Relaxed structures from a DFT study of HfCp2Cl2 adsorbed on bare β-Mo2N(001)

They can include metastable forms and reference structures, such as a clean host or a free molecule. Learned potentials proposed many of the starting structures, and made any amorphous part.

A slab (10 C, 2 Cl, 10 H, 1 Hf, 64 Mo and 32 N atoms), relaxed in rev-vdW-DF2 with the first 48 atoms held:
119
Lattice="12.0456 0 0 0 12.0456 0 0 0 27.0702" pbc="T T F"
Mo 3.012 0 5.013
Mo 9.034 0 5.013
Mo 0 3.012 5.013
Mo 6.023 3.012 5.013
Mo 3.012 6.023 5.013
Mo 9.034 6.023 5.013
Mo 0 9.034 5.013
Mo 6.023 9.034 5.013
N 4.517 1.506 5.124
N 10.54 1.506 5.124
N 1.506 4.517 5.124
N 7.529 4.517 5.124
N 4.517 7.529 5.124
N 10.54 7.529 5.124
N 1.506 10.54 5.124
N 7.529 10.54 5.124
Mo 0 0 5.235
Mo 6.023 0 5.235
Mo 3.012 3.012 5.235
Mo 9.034 3.012 5.235
Mo 0 6.023 5.235
Mo 6.023 6.023 5.235
Mo 3.012 9.034 5.235
Mo 9.034 9.034 5.235
Mo 1.506 1.506 6.993
Mo 7.529 1.506 6.993
Mo 4.517 4.517 6.993
Mo 10.54 4.517 6.993
Mo 1.506 7.529 6.993
Mo 7.529 7.529 6.993
Mo 4.517 10.54 6.993
Mo 10.54 10.54 6.993
N 3.012 0 7.103
N 9.034 0 7.103
N 0 3.012 7.103
N 6.023 3.012 7.103
N 3.012 6.023 7.103
N 9.034 6.023 7.103
N 0 9.034 7.103
N 6.023 9.034 7.103
Mo 4.517 1.506 7.215
Mo 10.54 1.506 7.215
Mo 1.506 4.517 7.215
Mo 7.529 4.517 7.215
Mo 4.517 7.529 7.215
Mo 10.54 7.529 7.215
Mo 1.506 10.54 7.215
Mo 7.529 10.54 7.215
N 1.5 1.51 9.083
N 7.529 1.496 9.096
N 4.533 4.524 9.085
N 10.541 4.518 9.102
N 1.518 7.529 9.094
N 7.527 7.532 9.08
N 4.52 10.544 9.102
N 10.535 10.535 9.095
Mo 6.003 0.002 9.22
Mo 12.04 0.018 9.205
Mo 3.014 3.013 9.166
Mo 9.028 3.014 9.199
Mo 6.03 6.047 9.211
Mo 12.044 6.034 9.2
Mo 3.03 9.043 9.197
Mo 9.011 9.031 9.202
Mo 3.023 0.004 9.307
Mo 9.06 0.018 9.319
Mo 0.007 3.001 9.324
Mo 6.038 3.019 9.311
Mo 3 6.002 9.313
Mo 9.04 6.012 9.324
Mo 0.014 9.042 9.314
Mo 6.028 9.027 9.312
Mo 10.527 1.504 11.011
Mo 1.501 4.539 10.993
Mo 7.529 4.507 11.004
Mo 10.55 7.531 10.998
Mo 1.495 10.532 10.994
Mo 1.595 1.424 11.129
Mo 4.439 1.468 11.051
Mo 7.56 1.545 11.085
Mo 4.517 4.489 11.073
Mo 10.547 4.516 11.091
Mo 1.466 7.484 11.084
Mo 4.521 7.546 11.092
Mo 4.612 10.473 11.138
Mo 7.524 10.533 11.093
Mo 10.6 10.55 11.084
Mo 7.518 7.539 11.165
N 6.017 0.052 11.323
N 2.975 3.071 11.29
N 6.025 5.976 11.324
N 9.093 9.033 11.311
N 2.96 9.058 11.299
N 12.038 0.026 11.373
N 9.049 3.027 11.401
N 12.025 6.015 11.405
H 8.273 11.514 12.744
H 3.568 6.894 12.813
Cl 3.033 0.71 13.141
C 7.694 10.905 13.509
Cl 7.892 7.132 13.576
C 4.168 7.508 13.553
Hf 6.135 8.998 13.694
H 2.965 9.414 13.71
H 5.845 0.115 13.826
C 3.695 8.739 14.146
H 9.276 9.469 14.158
C 6.53 11.406 14.202
H 5.519 5.924 14.364
C 8.363 10.008 14.393
C 5.014 6.875 14.511
C 4.288 8.854 15.415
C 6.488 10.782 15.461
C 5.134 7.721 15.631
C 7.596 9.883 15.567
H 4.1 9.655 16.122
H 5.754 10.975 16.236
H 7.834 9.254 16.422
H 5.726 7.522 16.521

A slab (10 C, 2 Cl, 10 H, 1 Hf, 64 Mo and 32 N atoms), relaxed in vdW-DF2 with the first 48 atoms held:
119
Lattice="12.3616 0 0 0 12.3616 0 0 0 27.7803" pbc="T T F"
Mo 3.091 0 5.144
Mo 9.271 0 5.144
Mo 0 3.091 5.144
Mo 6.181 3.091 5.144
Mo 3.091 6.181 5.144
Mo 9.271 6.181 5.144
Mo 0 9.271 5.144
Mo 6.181 9.271 5.144
N 4.635 1.545 5.259
N 10.817 1.545 5.259
N 1.545 4.635 5.259
N 7.726 4.635 5.259
N 4.635 7.726 5.259
N 10.817 7.726 5.259
N 1.545 10.817 5.259
N 7.726 10.817 5.259
Mo 0 0 5.372
Mo 6.181 0 5.372
Mo 3.091 3.091 5.372
Mo 9.271 3.091 5.372
Mo 0 6.181 5.372
Mo 6.181 6.181 5.372
Mo 3.091 9.271 5.372
Mo 9.271 9.271 5.372
Mo 1.545 1.545 7.177
Mo 7.726 1.545 7.177
Mo 4.635 4.635 7.177
Mo 10.817 4.635 7.177
Mo 1.545 7.726 7.177
Mo 7.726 7.726 7.177
Mo 4.635 10.817 7.177
Mo 10.817 10.817 7.177
N 3.091 0 7.29
N 9.271 0 7.29
N 0 3.091 7.29
N 6.181 3.091 7.29
N 3.091 6.181 7.29
N 9.271 6.181 7.29
N 0 9.271 7.29
N 6.181 9.271 7.29
Mo 4.635 1.545 7.404
Mo 10.817 1.545 7.404
Mo 1.545 4.635 7.404
Mo 7.726 4.635 7.404
Mo 4.635 7.726 7.404
Mo 10.817 7.726 7.404
Mo 1.545 10.817 7.404
Mo 7.726 10.817 7.404
N 7.72 1.528 9.349
N 1.536 1.556 9.333
N 4.659 4.649 9.33
N 1.562 7.73 9.344
N 7.723 7.732 9.335
Mo 3.096 3.098 9.381
Mo 9.264 3.094 9.447
N 10.816 4.639 9.361
Mo 3.118 9.287 9.439
N 4.631 10.823 9.351
N 10.808 10.813 9.352
Mo 12.356 0.032 9.467
Mo 6.197 6.21 9.474
Mo 12.36 6.195 9.454
Mo 9.238 9.266 9.454
Mo 6.148 12.356 9.487
Mo 3.112 0.011 9.601
Mo 9.309 0.029 9.61
Mo 0.002 3.073 9.621
Mo 6.196 3.097 9.595
Mo 3.063 6.146 9.596
Mo 9.269 6.168 9.621
Mo 0.012 9.276 9.596
Mo 6.188 9.27 9.609
Mo 10.795 1.544 11.32
Mo 7.724 4.62 11.309
Mo 1.549 4.653 11.294
Mo 10.817 7.742 11.301
Mo 1.537 10.774 11.294
Mo 1.621 1.418 11.445
Mo 4.548 1.514 11.355
Mo 7.76 1.595 11.389
Mo 4.638 4.623 11.371
Mo 10.818 4.639 11.405
Mo 1.47 7.648 11.388
Mo 4.627 7.749 11.369
Mo 7.727 10.804 11.383
Mo 10.899 10.83 11.393
N 3.044 3.153 11.539
Mo 7.682 7.743 11.489
Mo 4.789 10.738 11.47
N 6.189 0.069 11.646
N 6.17 6.128 11.643
N 3.034 9.285 11.585
N 9.328 9.278 11.612
N 12.348 0.017 11.701
N 9.286 3.109 11.714
N 12.32 6.162 11.725
H 3.717 7.137 13.343
H 8.423 11.78 13.279
Cl 3.048 0.854 13.586
Cl 7.982 7.431 14.016
C 4.18 7.732 14.135
H 2.962 9.624 14.138
C 7.877 11.287 14.09
Hf 6.205 9.326 14.183
H 6.028 0.195 14.293
C 3.685 8.993 14.626
C 6.677 11.802 14.702
H 9.391 9.826 14.823
C 8.48 10.374 14.999
H 5.554 6.238 15.058
C 5.036 7.18 15.131
C 4.262 9.209 15.895
C 6.553 11.181 15.964
C 7.646 10.268 16.135
C 5.122 8.101 16.199
H 4.058 10.05 16.535
H 5.782 11.383 16.687
H 7.828 9.649 16.999
H 5.695 7.971 17.103

A slab (64 Mo and 32 N atoms), relaxed in rev-vdW-DF2 with the first 48 atoms held:
96
Lattice="12.0456 0 0 0 12.0456 0 0 0 27.0702" pbc="T T F"
Mo 3.012 0 5.013
Mo 9.034 0 5.013
Mo 0 3.012 5.013
Mo 6.023 3.012 5.013
Mo 3.012 6.023 5.013
Mo 9.034 6.023 5.013
Mo 0 9.034 5.013
Mo 6.023 9.034 5.013
N 4.517 1.506 5.124
N 10.54 1.506 5.124
N 1.506 4.517 5.124
N 7.529 4.517 5.124
N 4.517 7.529 5.124
N 10.54 7.529 5.124
N 1.506 10.54 5.124
N 7.529 10.54 5.124
Mo 0 0 5.235
Mo 6.023 0 5.235
Mo 3.012 3.012 5.235
Mo 9.034 3.012 5.235
Mo 0 6.023 5.235
Mo 6.023 6.023 5.235
Mo 3.012 9.034 5.235
Mo 9.034 9.034 5.235
Mo 1.506 1.506 6.993
Mo 7.529 1.506 6.993
Mo 4.517 4.517 6.993
Mo 10.54 4.517 6.993
Mo 1.506 7.529 6.993
Mo 7.529 7.529 6.993
Mo 4.517 10.54 6.993
Mo 10.54 10.54 6.993
N 3.012 0 7.103
N 9.034 0 7.103
N 0 3.012 7.103
N 6.023 3.012 7.103
N 3.012 6.023 7.103
N 9.034 6.023 7.103
N 0 9.034 7.103
N 6.023 9.034 7.103
Mo 4.517 1.506 7.215
Mo 10.54 1.506 7.215
Mo 1.506 4.517 7.215
Mo 7.529 4.517 7.215
Mo 4.517 7.529 7.215
Mo 10.54 7.529 7.215
Mo 1.506 10.54 7.215
Mo 7.529 10.54 7.215
N 1.507 1.506 9.107
N 7.529 1.506 9.108
N 4.517 4.518 9.107
N 10.54 4.518 9.107
N 1.506 7.529 9.107
N 7.529 7.528 9.106
N 4.517 10.54 9.107
N 10.54 10.541 9.107
Mo 0 0 9.209
Mo 6.022 0.001 9.209
Mo 3.011 3.012 9.209
Mo 9.034 3.013 9.209
Mo 0.001 6.024 9.209
Mo 6.022 6.023 9.209
Mo 3.011 9.035 9.208
Mo 9.034 9.034 9.209
Mo 3.011 -0.001 9.329
Mo 9.035 0.001 9.33
Mo 0 3.011 9.329
Mo 6.023 3.012 9.329
Mo 3.012 6.023 9.328
Mo 9.034 6.023 9.329
Mo 0.001 9.035 9.328
Mo 6.022 9.034 9.328
Mo 4.518 1.508 11.012
Mo 10.541 1.507 11.012
Mo 1.506 4.517 11.012
Mo 7.528 4.519 11.012
Mo 4.518 7.531 11.013
Mo 10.541 7.53 11.011
Mo 1.508 10.539 11.013
Mo 7.531 10.541 11.011
Mo 1.506 1.507 11.102
Mo 7.529 1.506 11.103
Mo 4.518 4.518 11.102
Mo 10.54 4.516 11.103
Mo 1.505 7.528 11.102
Mo 7.529 7.531 11.102
Mo 4.519 10.54 11.102
Mo 10.541 10.541 11.103
N 0.002 -0.001 11.386
N 6.022 0 11.385
N 3.011 3.013 11.387
N 9.033 3.012 11.387
N -0.001 6.021 11.386
N 6.022 6.025 11.386
N 3.012 9.033 11.385
N 9.036 9.035 11.386
